Relaxed structures from a DFT study of the reaction SiH3CH3(g) → SiH2CH3* + H* (dissociative adsorption; SiH2CH3 goes to the Ge atom and H to the Si atom) at the two atoms of one dimer (bare Si and bare Ge) on clean Si0.75Ge0.25(001)-2×1, strained to the lattice of Si (−1.0%)

They can include metastable forms and reference structures, such as a clean host or a free molecule. Learned potentials proposed many of the starting structures, and made any amorphous part.

A slab (CGe28H38Si85), relaxed in r2SCAN+rVV10 with the first 64 atoms held:
152
Lattice="15.3748 0 0 0 15.3748 0 0 0 27.5" pbc="T T F"
H 1.922 0.796 6.033
H 5.766 0.796 6.033
H 9.609 0.796 6.033
H 13.453 0.758 6
H 1.922 3.047 6.033
H 5.766 3.047 6.033
H 9.609 3.047 6.033
H 13.453 3.085 6
H 1.922 4.64 6.033
H 5.766 4.64 6.033
H 9.609 4.602 6
H 13.453 4.602 6
H 1.922 6.891 6.033
H 5.766 6.891 6.033
H 9.609 6.929 6
H 13.453 6.929 6
H 1.922 8.446 6
H 5.766 8.483 6.033
H 9.609 8.483 6.033
H 13.453 8.483 6.033
H 5.766 10.735 6.033
H 9.609 10.735 6.033
H 13.453 10.735 6.033
H 1.922 10.773 6
H 1.922 12.327 6.033
H 5.766 12.327 6.033
H 9.609 12.327 6.033
H 13.453 12.327 6.033
H 1.922 14.579 6.033
H 5.766 14.579 6.033
H 9.609 14.579 6.033
H 13.453 14.579 6.033
Si 1.922 1.922 7.009
Si 5.766 1.922 7.009
Si 9.609 1.922 7.009
Ge 13.453 1.922 7.009
Si 1.922 5.766 7.009
Si 5.766 5.766 7.009
Ge 9.609 5.766 7.009
Ge 13.453 5.766 7.009
Ge 1.922 9.609 7.009
Si 5.766 9.609 7.009
Si 9.609 9.609 7.009
Si 13.453 9.609 7.009
Si 1.922 13.453 7.009
Si 5.766 13.453 7.009
Si 9.609 13.453 7.009
Si 13.453 13.453 7.009
Si 0 1.922 8.391
Ge 3.844 1.922 8.391
Si 7.687 1.922 8.391
Si 11.531 1.922 8.391
Ge 0 5.766 8.391
Si 3.844 5.766 8.391
Si 7.687 5.766 8.391
Si 11.531 5.766 8.391
Si 0 9.609 8.391
Si 3.844 9.609 8.391
Si 7.687 9.609 8.391
Si 11.531 9.609 8.391
Ge 0 13.453 8.391
Ge 3.844 13.453 8.391
Si 7.687 13.453 8.391
Si 11.531 13.453 8.391
Si 7.607 3.847 9.738
Si 11.559 3.844 9.741
Si 3.895 7.692 9.748
Si 7.655 11.528 9.744
Si 11.53 11.529 9.741
Si 7.676 0 9.758
Ge 11.586 0.001 9.796
Si 15.357 0.026 9.775
Si 15.32 3.815 9.776
Si 3.843 3.867 9.769
Si 0.02 7.714 9.766
Ge 7.672 7.688 9.791
Ge 11.579 7.687 9.785
Si 3.841 11.509 9.764
Si 15.345 11.506 9.765
Ge 3.909 15.37 9.84
Si 1.964 7.696 11.044
Si 9.59 11.519 11.037
Si 1.91 0.008 11.079
Si 9.599 0.003 11.079
Si 1.89 3.838 11.052
Ge 9.574 3.849 11.053
Si 9.634 7.687 11.116
Si 1.901 11.53 11.055
Si 5.728 3.849 11.187
Si 13.423 3.808 11.207
Si 5.754 7.696 11.215
Ge 13.43 11.528 11.229
Ge 5.746 11.553 11.229
Si 13.508 0.009 11.254
Ge 13.528 7.706 11.273
Si 5.843 15.35 11.255
Si 1.918 1.925 12.397
Si 9.604 1.909 12.423
Si 1.915 5.767 12.373
Si 9.632 5.78 12.438
Si 1.922 9.611 12.395
Si 9.633 9.619 12.413
Si 9.592 13.437 12.367
Si 1.923 13.458 12.391
Ge 5.747 1.929 12.643
Si 13.408 1.921 12.642
Ge 5.743 5.771 12.641
Si 13.499 13.473 12.646
Ge 13.464 5.708 12.699
Ge 5.777 9.587 12.702
Si 13.462 9.629 12.716
Si 5.791 13.471 12.69
Si 3.716 1.813 13.932
Si 11.408 1.827 13.92
Si 3.709 5.881 13.923
Si 0.114 9.731 13.947
Si 0.11 13.333 13.93
Si 7.818 13.332 13.933
Si 3.749 13.591 13.907
Ge 11.46 13.551 13.93
Ge 0.055 2.028 13.96
Ge 7.775 2.051 14.02
Si 0.148 5.653 13.952
Ge 7.785 5.688 14.01
Si 11.412 5.839 13.954
Si 3.714 9.459 13.952
Si 11.449 9.492 13.961
Si 7.837 9.734 13.968
Si 2.873 3.846 14.65
Si 0.995 7.698 14.674
Si 8.715 7.728 14.72
Ge 2.87 11.536 14.735
Si 10.539 11.501 14.685
Si 0.981 15.349 14.694
Si 8.698 15.361 14.667
Si 10.656 3.834 14.882
Si 10.911 0.025 15.406
Si 0.683 3.873 15.434
Si 3.206 7.665 15.413
Si 0.571 11.539 15.435
Si 8.323 11.546 15.43
Ge 3.267 0.001 15.53
Ge 10.998 7.671 15.544
Ge 8.293 3.862 15.672
H 11.241 3.768 16.518
H 13.356 4.962 16.45
H 13.576 1.869 16.628
Si 12.582 4.024 17.285
C 13.341 2.363 17.573
H 12.666 1.721 18.139
H 14.273 2.484 18.13
H 12.067 4.681 18.508

A slab (CGe28H38Si85), relaxed in r2SCAN+rVV10 with the first 64 atoms held:
152
Lattice="15.3748 0 0 0 15.3748 0 0 0 27.5" pbc="T T F"
H 1.922 0.796 6.033
H 5.766 0.796 6.033
H 9.609 0.796 6.033
H 13.453 0.758 6
H 1.922 3.047 6.033
H 5.766 3.047 6.033
H 9.609 3.047 6.033
H 13.453 3.085 6
H 1.922 4.64 6.033
H 5.766 4.64 6.033
H 9.609 4.602 6
H 13.453 4.602 6
H 1.922 6.891 6.033
H 5.766 6.891 6.033
H 9.609 6.929 6
H 13.453 6.929 6
H 1.922 8.446 6
H 5.766 8.483 6.033
H 9.609 8.483 6.033
H 13.453 8.483 6.033
H 5.766 10.735 6.033
H 9.609 10.735 6.033
H 13.453 10.735 6.033
H 1.922 10.773 6
H 1.922 12.327 6.033
H 5.766 12.327 6.033
H 9.609 12.327 6.033
H 13.453 12.327 6.033
H 1.922 14.579 6.033
H 5.766 14.579 6.033
H 9.609 14.579 6.033
H 13.453 14.579 6.033
Si 1.922 1.922 7.009
Si 5.766 1.922 7.009
Si 9.609 1.922 7.009
Ge 13.453 1.922 7.009
Si 1.922 5.766 7.009
Si 5.766 5.766 7.009
Ge 9.609 5.766 7.009
Ge 13.453 5.766 7.009
Ge 1.922 9.609 7.009
Si 5.766 9.609 7.009
Si 9.609 9.609 7.009
Si 13.453 9.609 7.009
Si 1.922 13.453 7.009
Si 5.766 13.453 7.009
Si 9.609 13.453 7.009
Si 13.453 13.453 7.009
Si 0 1.922 8.391
Ge 3.844 1.922 8.391
Si 7.687 1.922 8.391
Si 11.531 1.922 8.391
Ge 0 5.766 8.391
Si 3.844 5.766 8.391
Si 7.687 5.766 8.391
Si 11.531 5.766 8.391
Si 0 9.609 8.391
Si 3.844 9.609 8.391
Si 7.687 9.609 8.391
Si 11.531 9.609 8.391
Ge 0 13.453 8.391
Ge 3.844 13.453 8.391
Si 7.687 13.453 8.391
Si 11.531 13.453 8.391
Si 7.605 3.848 9.738
Si 11.559 3.844 9.74
Si 3.897 7.691 9.75
Si 7.655 11.528 9.743
Si 11.531 11.529 9.741
Si 7.673 0.001 9.759
Ge 11.585 0.001 9.796
Si 15.358 0.025 9.774
Si 15.322 3.815 9.774
Si 3.843 3.867 9.771
Si 0.023 7.714 9.764
Ge 7.67 7.687 9.793
Ge 11.578 7.687 9.784
Si 3.841 11.509 9.764
Si 15.346 11.506 9.764
Ge 3.909 15.372 9.842
Si 1.965 7.695 11.045
Si 9.589 11.518 11.036
Si 1.909 0.009 11.08
Si 9.596 0.003 11.078
Si 1.889 3.838 11.054
Ge 9.573 3.849 11.052
Si 9.633 7.688 11.115
Si 1.902 11.531 11.055
Si 5.728 3.85 11.191
Si 13.425 3.807 11.203
Si 5.755 7.69 11.223
Ge 13.431 11.527 11.227
Ge 5.746 11.553 11.228
Si 13.509 0.007 11.25
Ge 13.531 7.711 11.266
Si 5.842 15.356 11.263
Si 1.912 1.925 12.401
Si 9.6 1.908 12.421
Si 1.914 5.767 12.376
Si 9.63 5.78 12.436
Si 1.924 9.612 12.393
Si 9.633 9.619 12.414
Si 9.59 13.437 12.364
Si 1.923 13.459 12.39
Si 13.41 1.917 12.637
Si 13.502 13.472 12.643
Ge 5.744 1.938 12.656
Ge 13.472 5.713 12.685
Ge 5.743 5.764 12.655
Ge 5.778 9.586 12.702
Si 13.464 9.629 12.713
Si 5.789 13.471 12.689
Si 3.703 1.828 13.94
Si 11.409 1.824 13.904
Si 11.424 5.847 13.934
Si 3.701 5.875 13.934
Si 0.116 9.729 13.943
Si 0.111 13.334 13.929
Si 7.816 13.33 13.93
Ge 11.461 13.543 13.921
Si 3.748 13.595 13.907
Ge 0.047 2.025 13.964
Ge 7.78 2.057 14.031
Si 0.144 5.652 13.953
Ge 7.794 5.683 14.024
Si 3.714 9.462 13.95
Si 11.452 9.49 13.959
Si 7.837 9.73 13.969
Si 2.837 3.852 14.675
Si 0.994 7.695 14.674
Si 8.724 7.727 14.722
Ge 2.872 11.539 14.735
Si 10.543 11.497 14.685
Si 0.981 15.349 14.696
Si 8.694 15.358 14.664
Si 10.688 3.837 14.865
Si 10.91 0.02 15.386
Si 3.206 7.67 15.411
Si 0.574 11.537 15.428
Si 8.325 11.545 15.426
Ge 3.268 0.005 15.53
Si 0.636 3.872 15.451
Ge 11.01 7.665 15.537
Ge 8.335 3.862 15.688
H 11.559 4.033 16.367
H 13.186 2.281 16.753
Si 12.322 3.238 17.473
H 10.477 1.725 18.055
H 13.107 4.333 18.087
C 11.049 2.488 18.583
H 10.363 3.248 18.96
H 11.542 2.015 19.436

A slab (CGe28H38Si85), relaxed in r2SCAN+rVV10 with the first 64 atoms held:
152
Lattice="15.3748 0 0 0 15.3748 0 0 0 27.5" pbc="T T F"
H 1.922 0.796 6.033
H 5.766 0.796 6.033
H 9.609 0.796 6.033
H 13.453 0.758 6
H 1.922 3.047 6.033
H 5.766 3.047 6.033
H 9.609 3.047 6.033
H 13.453 3.085 6
H 1.922 4.64 6.033
H 5.766 4.64 6.033
H 9.609 4.602 6
H 13.453 4.602 6
H 1.922 6.891 6.033
H 5.766 6.891 6.033
H 9.609 6.929 6
H 13.453 6.929 6
H 1.922 8.446 6
H 5.766 8.483 6.033
H 9.609 8.483 6.033
H 13.453 8.483 6.033
H 5.766 10.735 6.033
H 9.609 10.735 6.033
H 13.453 10.735 6.033
H 1.922 10.773 6
H 1.922 12.327 6.033
H 5.766 12.327 6.033
H 9.609 12.327 6.033
H 13.453 12.327 6.033
H 1.922 14.579 6.033
H 5.766 14.579 6.033
H 9.609 14.579 6.033
H 13.453 14.579 6.033
Si 1.922 1.922 7.009
Si 5.766 1.922 7.009
Si 9.609 1.922 7.009
Ge 13.453 1.922 7.009
Si 1.922 5.766 7.009
Si 5.766 5.766 7.009
Ge 9.609 5.766 7.009
Ge 13.453 5.766 7.009
Ge 1.922 9.609 7.009
Si 5.766 9.609 7.009
Si 9.609 9.609 7.009
Si 13.453 9.609 7.009
Si 1.922 13.453 7.009
Si 5.766 13.453 7.009
Si 9.609 13.453 7.009
Si 13.453 13.453 7.009
Si 0 1.922 8.391
Ge 3.844 1.922 8.391
Si 7.687 1.922 8.391
Si 11.531 1.922 8.391
Ge 0 5.766 8.391
Si 3.844 5.766 8.391
Si 7.687 5.766 8.391
Si 11.531 5.766 8.391
Si 0 9.609 8.391
Si 3.844 9.609 8.391
Si 7.687 9.609 8.391
Si 11.531 9.609 8.391
Ge 0 13.453 8.391
Ge 3.844 13.453 8.391
Si 7.687 13.453 8.391
Si 11.531 13.453 8.391
Si 7.608 3.848 9.742
Si 11.56 3.843 9.74
Si 3.895 7.691 9.75
Si 7.657 11.528 9.743
Si 11.535 11.53 9.739
Si 7.674 0.001 9.76
Ge 11.585 0 9.796
Si 15.357 0.025 9.774
Si 15.321 3.816 9.776
Si 3.842 3.867 9.771
Si 0.022 7.715 9.765
Ge 7.673 7.683 9.795
Ge 11.581 7.687 9.782
Si 3.841 11.509 9.763
Si 15.346 11.507 9.765
Ge 3.906 15.371 9.841
Si 1.964 7.696 11.046
Si 9.595 11.515 11.031
Si 1.907 0.009 11.08
Si 9.599 -0.002 11.081
Si 1.888 3.838 11.056
Ge 9.579 3.844 11.055
Si 9.64 7.676 11.116
Si 1.902 11.532 11.056
Si 13.422 3.81 11.205
Si 5.727 3.851 11.191
Si 5.753 7.69 11.221
Ge 13.431 11.53 11.229
Ge 5.746 11.555 11.226
Si 13.508 0.008 11.252
Ge 13.529 7.713 11.268
Si 5.839 15.356 11.259
Si 1.907 1.924 12.4
Si 9.593 1.905 12.429
Si 1.91 5.768 12.376
Si 9.626 5.766 12.446
Si 1.922 9.613 12.395
Si 9.632 9.617 12.397
Si 9.589 13.431 12.364
Si 1.92 13.46 12.391
Si 13.407 1.92 12.636
Si 13.497 13.474 12.647
Ge 5.729 1.936 12.651
Ge 13.463 5.716 12.69
Ge 5.734 5.765 12.657
Ge 5.775 9.587 12.697
Si 13.456 9.631 12.714
Si 5.785 13.474 12.687
Si 3.695 1.829 13.943
Si 11.419 1.827 13.929
Si 3.695 5.872 13.936
Si 3.716 9.464 13.95
Si 0.111 9.728 13.944
Si 7.851 9.728 13.928
Si 0.108 13.336 13.93
Si 7.811 13.338 13.926
Si 3.745 13.597 13.907
Ge 11.454 13.558 13.931
Ge 0.044 2.025 13.964
Ge 7.76 2.044 14.031
Si 0.141 5.652 13.953
Ge 7.8 5.691 14.001
Si 11.431 5.857 13.977
Si 11.436 9.498 13.952
Si 10.564 3.845 14.708
Si 2.825 3.852 14.675
Si 0.991 7.695 14.677
Ge 2.872 11.54 14.732
Si 10.53 11.508 14.672
Si 0.978 15.351 14.7
Si 8.696 15.361 14.679
Si 8.615 7.742 14.888
Si 10.913 0.028 15.416
Si 3.205 7.671 15.41
Si 0.576 11.538 15.425
Si 8.307 11.538 15.401
Ge 3.266 0.005 15.534
Si 0.625 3.872 15.454
Ge 10.998 7.693 15.564
Ge 8.314 3.864 15.66
H 7.688 7.895 16.369
H 8.714 6.337 17.916
Si 7.975 7.614 17.878
H 9.872 9.146 18.207
H 6.585 7.447 18.363
H 8.327 9.996 18.377
C 8.857 9.07 18.599
H 8.914 8.951 19.684
